Relaxed structures from a DFT study of the aqueous cleavage of the Si-N bond of Si(CH2SiH3)(OH)2-NHSiH3 (a cluster model of SiCN) by HF; 3 further explicit waters

They can include metastable forms and fragments. Learned potentials proposed many of the starting structures.

The reactants' complex (1 C, 1 F, 18 H, 1 N, 5 O and 3 Si atoms, singlet), relaxed in B3LYP-D4 in a continuum of water:
29
pbc="F F F"
O -0.932 1.081 1.141
Si -0.065 0.89 -0.209
O -0.663 -0.128 -1.316
C 0.352 2.516 -0.953
Si -1.061 3.487 -1.72
N 1.53 0.109 0.312
Si 2.545 -0.709 -0.967
F -1.118 -2.961 1.66
O -1.138 -2.654 -0.881
O 1.176 -1.905 2.128
O -2.376 -0.804 2.237
H -1.486 0.342 1.548
H -0.855 -1.103 -1.131
H 0.809 3.144 -0.167
H 1.119 2.366 -1.732
H -0.564 4.792 -2.227
H -1.657 2.739 -2.856
H -2.127 3.749 -0.719
H 2.096 0.818 0.803
H 1.87 -1.982 -1.271
H 3.879 -0.913 -0.369
H 2.595 0.196 -2.13
H 0.284 -2.34 1.985
H 1.337 -0.628 1.063
H -0.396 -3.164 -1.24
H -1.121 -2.821 0.11
H 1.167 -1.588 3.044
H -1.939 -1.681 2.02
H -3.259 -0.846 1.839

The products' complex (1 C, 1 F, 18 H, 1 N, 5 O and 3 Si atoms, singlet), relaxed in B3LYP-D4 in a continuum of water:
29
pbc="F F F"
O -1.555 0.794 -2.206
Si -0.092 1.008 -1.536
O 0.499 -0.44 -1.049
C -0.014 2.265 -0.192
Si -1.145 2.016 1.287
N 2.682 -0.599 0.48
Si 2.329 -0.407 2.188
F 0.826 1.529 -2.769
O -3.323 -0.597 -0.768
O -1.3 -2.058 0.373
O 0.51 -2.624 -2.806
H -2.26 0.308 -1.69
H -0.609 -1.535 -0.089
H 1.027 2.306 0.178
H -0.239 3.257 -0.623
H -2.567 2.161 0.883
H -0.849 3.026 2.335
H -0.967 0.666 1.877
H 3.338 0.091 0.103
H 1.893 0.993 2.389
H 3.494 -0.684 3.068
H 1.235 -1.347 2.526
H 3.039 -1.523 0.22
H -2.689 -1.168 -0.264
H -3.746 -0.036 -0.1
H 1.343 -0.48 -0.466
H -1.179 -1.847 1.312
H -0.187 -3.211 -2.478
H 0.502 -1.865 -2.184

An intermediate (1 C, 1 F, 18 H, 1 N, 5 O and 3 Si atoms, singlet), relaxed in B3LYP-D4 in a continuum of water:
29
pbc="F F F"
O -0.581 1.161 2.728
Si -0.557 1 1.061
O -0.568 -0.519 0.367
C -0.141 2.457 -0.04
Si 0.12 1.988 -1.832
N 1.455 0.632 1.365
Si 1.871 -0.588 2.617
F -2.254 1.184 0.922
O -2.695 -1.545 -0.971
O 1.187 -1.934 -1.124
O -0.941 -2.992 -2.518
H -1.463 1.329 3.093
H -1.424 -0.826 -0.026
H -0.974 3.18 -0.009
H 0.764 2.987 0.3
H -1.077 1.307 -2.392
H 1.279 1.065 -1.976
H 0.394 3.187 -2.67
H 1.864 0.377 0.459
H 3.147 -1.23 2.225
H 0.805 -1.603 2.697
H 2.037 0.129 3.897
H -3.247 -2.161 -0.466
H -2.145 -2.115 -1.565
H 1.892 1.528 1.61
H 1.687 -1.291 -1.65
H 0.596 -1.38 -0.553
H -0.111 -2.636 -2.111
H -0.92 -2.692 -3.439
